Relaxed surfaces of Er4Mg3Si2 (P2/m)

Miller indices refer to the conventional cell with roughly a = 7.3 Å, b = 8.3 Å, c = 15.0 Å, beta = 109.1°. A slab's termination, or an adsorbate's site, needn't be the most stable one. Unless it was free, the lattice is the bulk crystal's, which may come from another functional.

A (001) slab (16 Er, 12 Mg and 8 Si atoms), relaxed in r2SCAN with the first 14 atoms held:
36
Lattice="7.2762 0 0 0 8.3193 0 0 0 28.0032" pbc="T T F"
Er 7.204 0 11.557
Er 7.198 4.16 11.584
Mg 1.922 2.091 13.174
Mg 1.922 6.229 13.174
Mg 5.191 2.159 13.279
Mg 5.191 6.161 13.279
Mg 0.155 4.16 14.731
Er 7.133 0 14.86
Er 3.496 0 15.35
Er 3.474 4.16 15.382
Si 1.46 2.054 15.963
Si 1.46 6.266 15.963
Er 5.953 2.269 16.769
Er 5.953 6.05 16.769
Er 2.423 0 7.596
Er 2.422 4.16 7.575
Er 6.008 0 8.421
Er 6.014 4.16 8.409
Si 3.959 2.083 8.685
Si 3.959 6.237 8.685
Mg 1.179 2.086 9.555
Mg 1.179 6.233 9.555
Si 5.623 2.088 10.459
Si 5.623 6.231 10.459
Er 3.553 4.16 10.938
Er 3.592 0 10.987
Si 3.205 2.039 17.565
Si 3.205 6.28 17.565
Er 1.208 4.16 18.012
Er 1.081 0 18.127
Er 4.647 0 18.878
Mg 4.4 4.16 18.918
Mg 6.634 2.44 20.026
Mg 6.634 5.879 20.026
Mg 2.519 2.141 20.312
Mg 2.519 6.179 20.312

A (001) slab (16 Er, 12 Mg and 8 Si atoms), relaxed in r2SCAN with the first 14 atoms held:
36
Lattice="7.2762 0 0 0 8.3193 0 0 0 28.1412" pbc="T T F"
Er 4.774 0 11.587
Mg 4.475 4.16 11.717
Mg 6.716 2.159 13.168
Mg 6.716 6.161 13.168
Mg 2.708 2.091 13.273
Mg 2.708 6.229 13.273
Er 4.703 0 14.89
Er 4.709 4.16 14.863
Er 1.014 0 15.466
Er 1.061 4.16 15.51
Si 6.266 2.09 15.993
Si 6.266 6.23 15.993
Mg 3.473 2.085 16.835
Mg 3.473 6.234 16.835
Er 7.247 0 7.602
Mg 7.242 4.16 7.713
Er 3.541 0 8.4
Er 3.569 4.16 8.452
Si 1.478 2.069 8.736
Si 1.478 6.25 8.736
Er 6.004 2.138 9.725
Er 6.004 6.181 9.725
Si 3.164 2.075 10.443
Si 3.164 6.244 10.443
Er 1.154 0 11.07
Er 1.158 4.16 11.077
Si 0.711 2.08 17.63
Si 0.711 6.239 17.63
Er 5.913 0 18.148
Er 5.906 4.16 18.162
Er 2.197 0 18.906
Er 2.182 4.16 18.937
Mg 4.256 2.084 20.308
Mg 4.256 6.236 20.308
Mg 0.188 2.042 20.446
Mg 0.188 6.277 20.446

A (10-2) slab (32 Er, 24 Mg and 16 Si atoms), relaxed in r2SCAN with the first 26 atoms held:
72
Lattice="8.3193 0 0 0 17.2296 0 0 0 27.3691" pbc="T T F"
Er 0 7.005 11.642
Er 0 15.622 11.58
Er 4.16 15.641 11.56
Mg 2.091 0.846 12.337
Mg 6.229 0.846 12.337
Er 0 3.53 12.433
Er 4.16 3.544 12.396
Mg 2.159 9.4 12.375
Mg 6.161 9.4 12.375
Er 0 12.185 12.404
Er 4.16 12.248 12.419
Er 2.269 6.076 13.685
Er 6.05 6.076 13.685
Mg 2.085 14.691 13.685
Mg 6.234 14.691 13.685
Er 0 8.622 14.936
Mg 2.159 2.752 14.994
Mg 6.161 2.752 14.994
Er 4.16 8.608 14.973
Mg 2.091 11.306 15.032
Mg 6.229 11.306 15.032
Er 4.16 17.133 14.95
Er 0 17.196 14.965
Er 0 5.147 15.727
Er 4.16 13.74 15.809
Er 0 13.759 15.789
Er 2.235 2.067 7.555
Er 6.085 2.067 7.555
Er 4.16 4.43 9.022
Er 0 4.455 8.99
Mg 2.307 16.072 8.968
Mg 6.012 16.072 8.968
Mg 2.114 7.203 9.134
Mg 6.205 7.203 9.134
Er 4.16 13.165 9.113
Er 0 13.286 9.14
Er 0 1.036 9.617
Er 0 9.779 9.7
Er 4.16 9.754 9.735
Mg 4.16 1.22 9.975
Si 2.081 11.548 10.316
Si 6.238 11.548 10.316
Si 2.04 2.86 10.357
Si 6.279 2.86 10.357
Si 2.045 5.134 10.983
Si 6.275 5.134 10.983
Si 2.092 13.853 10.961
Si 6.227 13.853 10.961
Mg 4.16 6.973 11.35
Mg 4.16 5.077 16.001
Si 2.071 6.979 16.391
Si 6.249 6.979 16.391
Si 2.088 15.583 16.375
Si 6.232 15.583 16.375
Si 2.094 0.65 16.911
Si 6.226 0.65 16.911
Si 2.067 9.229 17.116
Si 6.252 9.229 17.116
Mg 4.16 10.962 17.408
Er 0 2.389 17.723
Er 0 11.004 17.704
Er 4.16 2.371 17.78
Mg 2.116 4.816 18.243
Mg 6.203 4.816 18.243
Er 4.16 7.568 18.229
Er 0 7.501 18.278
Mg 2.191 13.507 18.272
Mg 6.129 13.507 18.272
Er 0 16.232 18.303
Er 4.16 16.293 18.323
Mg 2.023 1.234 19.885
Mg 6.296 1.234 19.885

A (012) slab (32 Er, 24 Mg and 16 Si atoms), relaxed in r2SCAN:
72
Lattice="7.2762 0 0 -2.3151 21.9478 0 0 0 24.7073" pbc="T T F"
Si -0.869 11.682 7.595
Si 3.871 0.712 7.797
Er 3.66 11.2 7.756
Er 5.038 14.138 7.944
Er 2.503 3.095 8.06
Mg 1.256 0.158 8.229
Er 1.176 19.771 8.194
Er 6.027 8.797 8.297
Er 4.879 19.261 8.333
Mg 0.358 5.741 8.432
Mg 4.473 5.829 8.36
Mg -0.317 16.738 8.419
Mg 2.452 8.341 8.526
Er 5.975 2.585 8.649
Er 1.214 13.616 8.609
Mg 2.909 16.706 8.643
Si 0.906 10.611 8.704
Si 3.316 21.518 8.88
Si -0.875 14.748 10.343
Si 3.947 3.838 10.352
Er -1.211 11.725 10.608
Er 3.594 0.809 10.754
Er 2.399 6.171 10.846
Mg 1.146 3.312 10.94
Er 2.483 11.298 10.933
Er 3.641 14.353 10.938
Mg 5.07 17.21 10.872
Mg 0.421 8.741 11.048
Mg 4.404 8.734 11.02
Er 7.222 0.403 11.08
Mg 2.908 19.646 11.119
Mg -0.434 19.72 11.081
Er 6.031 5.713 11.387
Er 1.148 16.712 11.385
Si 0.897 13.637 11.492
Si 5.674 2.735 11.572
Si 3.917 6.852 13.135
Si -0.897 17.897 13.215
Er 3.561 3.874 13.32
Er -1.148 14.822 13.322
Er 2.369 9.184 13.628
Mg 0.434 11.814 13.626
Mg 4.368 11.888 13.588
Mg 1.894 0.845 13.659
Mg 5.187 0.852 13.687
Mg 1.169 6.274 13.767
Mg 2.206 14.324 13.835
Er 3.635 17.181 13.769
Er 4.793 20.236 13.775
Er -0.083 3.415 13.861
Er 5.998 8.777 13.953
Er 1.211 19.808 14.099
Si 5.644 5.748 14.355
Si 0.875 16.786 14.364
Si 3.96 10.016 15.828
Si -0.906 20.923 16.003
Er 3.617 7.001 16.058
Mg 4.367 14.827 16.064
Er -1.214 17.918 16.099
Mg 7.14 1.246 16.181
Mg 1.957 3.845 16.275
Mg 5.119 3.757 16.347
Mg 0.317 14.796 16.288
Er 3.564 0.789 16.411
Er 2.397 12.273 16.375
Mg 1.059 9.428 16.478
Er -1.176 11.763 16.513
Er -0.188 6.491 16.647
Er 2.238 17.395 16.763
Si 5.72 8.875 16.91
Er 3.616 20.334 16.951
Si 0.869 19.852 17.112

A (100) slab (32 Er, 24 Mg and 16 Si atoms), relaxed in r2SCAN with the first 28 atoms held:
72
Lattice="8.3193 0 0 0 15.1485 0 0 0 28.5405" pbc="T T F"
Er 0 3.512 11.744
Er 0 11.039 11.729
Er 4.16 11.076 11.718
Er 4.16 3.538 11.803
Si 2.054 13.247 12.149
Si 6.266 13.247 12.149
Si 2.09 5.71 12.151
Si 6.23 5.71 12.151
Mg 2.091 0.885 12.626
Mg 6.229 0.885 12.626
Mg 2.159 8.526 12.651
Mg 6.161 8.526 12.651
Mg 4.16 13.984 13.786
Er 0 6.24 13.99
Er 4.16 6.268 13.993
Er 0 13.764 14.026
Mg 2.085 4 14.515
Mg 6.234 4 14.515
Er 2.269 11.574 14.515
Er 6.05 11.574 14.515
Er 4.16 1.732 15.037
Er 0 1.759 15.04
Er 0 9.384 15.004
Mg 4.16 9.164 15.244
Mg 2.091 7.115 16.404
Mg 6.229 7.115 16.404
Mg 2.159 14.622 16.378
Mg 6.161 14.622 16.378
Er 2.035 14.385 7.753
Er 6.284 14.385 7.753
Mg 2.043 6.724 7.889
Mg 6.276 6.724 7.889
Er 0 3.986 8.175
Er 4.16 4.024 8.151
Er 0 11.625 8.157
Mg 4.16 11.891 8.232
Mg 2.119 1.883 9.628
Mg 6.2 1.883 9.628
Mg 2.251 9.484 9.58
Mg 6.068 9.484 9.58
Si 2.052 12.396 9.889
Si 6.267 12.396 9.889
Si 2.075 4.662 9.973
Si 6.244 4.662 9.973
Er 4.16 6.806 10.387
Er 0 6.89 10.437
Er 0 14.489 10.455
Er 4.16 14.478 10.456
Si 2.086 2.267 16.866
Si 6.233 2.267 16.866
Si 2.057 9.902 16.915
Si 6.262 9.902 16.915
Er 0 4.469 17.244
Er 4.16 4.47 17.241
Er 4.16 11.99 17.268
Er 0 12.072 17.317
Er 0 1.105 18.553
Er 4.16 1.188 18.586
Er 0 8.617 18.569
Er 4.16 8.656 18.577
Si 2.075 3.196 19.106
Si 6.244 3.196 19.106
Si 2.051 10.744 19.161
Si 6.268 10.744 19.161
Mg 2.104 6.131 19.35
Mg 6.215 6.131 19.35
Mg 2.178 13.673 19.359
Mg 6.141 13.673 19.359
Mg 4.16 11.698 20.571
Er 0 4.189 20.671
Er 4.16 4.16 20.698
Er 0 11.695 20.748
